Relaxed surfaces of TiVCr2Nb16O14 (P4/mmm)

Miller indices refer to the conventional cell with roughly a = 6.0 Å, c = 12.2 Å. A slab's termination, or an adsorbate's site, needn't be the most stable one. Unless it was free, the lattice is the bulk crystal's, which may come from another functional.

A (001) slab (4 Cr, 32 Nb, 28 O, 2 Ti and 2 V atoms, net moment 4.7 μB), relaxed in r2SCAN with the first 34 atoms held:
68
Lattice="5.9929 0 0 0 5.9929 0 0 0 37.229" pbc="T T F"
Nb 2.996 0 13.465
O 1.503 1.503 13.465
O 4.49 1.503 13.465
Nb 0 2.996 13.465
O 1.503 4.49 13.465
O 4.49 4.49 13.465
O 0 0 15.554
Nb 1.498 1.498 15.554
Nb 4.495 1.498 15.554
O 2.996 2.996 15.554
Nb 1.498 4.495 15.554
Nb 4.495 4.495 15.554
Nb 2.996 0 17.643
O 1.503 1.503 17.643
O 4.49 1.503 17.643
Nb 0 2.996 17.643
O 1.503 4.49 17.643
O 4.49 4.49 17.643
O 0 0 19.586
O 2.996 2.996 19.59
Nb 1.507 1.507 19.797
Nb 4.486 1.507 19.797
Nb 1.507 4.486 19.797
Nb 4.486 4.486 19.797
Ti 0 0 21.652
Cr 2.996 0 21.652
Cr 0 2.996 21.652
V 2.996 2.996 21.652
Nb 1.507 1.507 23.507
Nb 4.486 1.507 23.507
Nb 1.507 4.486 23.507
Nb 4.486 4.486 23.507
O 0 0 23.718
O 2.996 2.996 23.713
O 0 0 7.492
O 2.996 2.996 7.502
Nb 1.514 1.514 7.983
Nb 4.479 1.514 7.983
Nb 1.514 4.479 7.983
Nb 4.479 4.479 7.983
Ti 0 0 9.572
Cr 2.996 0 9.6
Cr 0 2.996 9.6
V 2.996 2.996 9.583
Nb 1.509 1.509 11.283
Nb 4.484 1.509 11.283
Nb 1.509 4.484 11.283
Nb 4.484 4.484 11.283
O 0 0 11.584
O 2.996 2.996 11.592
Nb 2.996 0 25.612
O 1.503 1.503 25.642
O 4.49 1.503 25.642
Nb 0 2.996 25.612
O 1.503 4.49 25.642
O 4.49 4.49 25.642
O 0 0 27.667
O 2.996 2.996 27.67
Nb 1.498 1.498 27.78
Nb 4.495 1.498 27.78
Nb 1.498 4.495 27.78
Nb 4.495 4.495 27.78
Nb 2.996 0 29.697
Nb 0 2.996 29.697
O 1.498 1.498 29.803
O 4.495 1.498 29.803
O 1.498 4.495 29.803
O 4.495 4.495 29.803
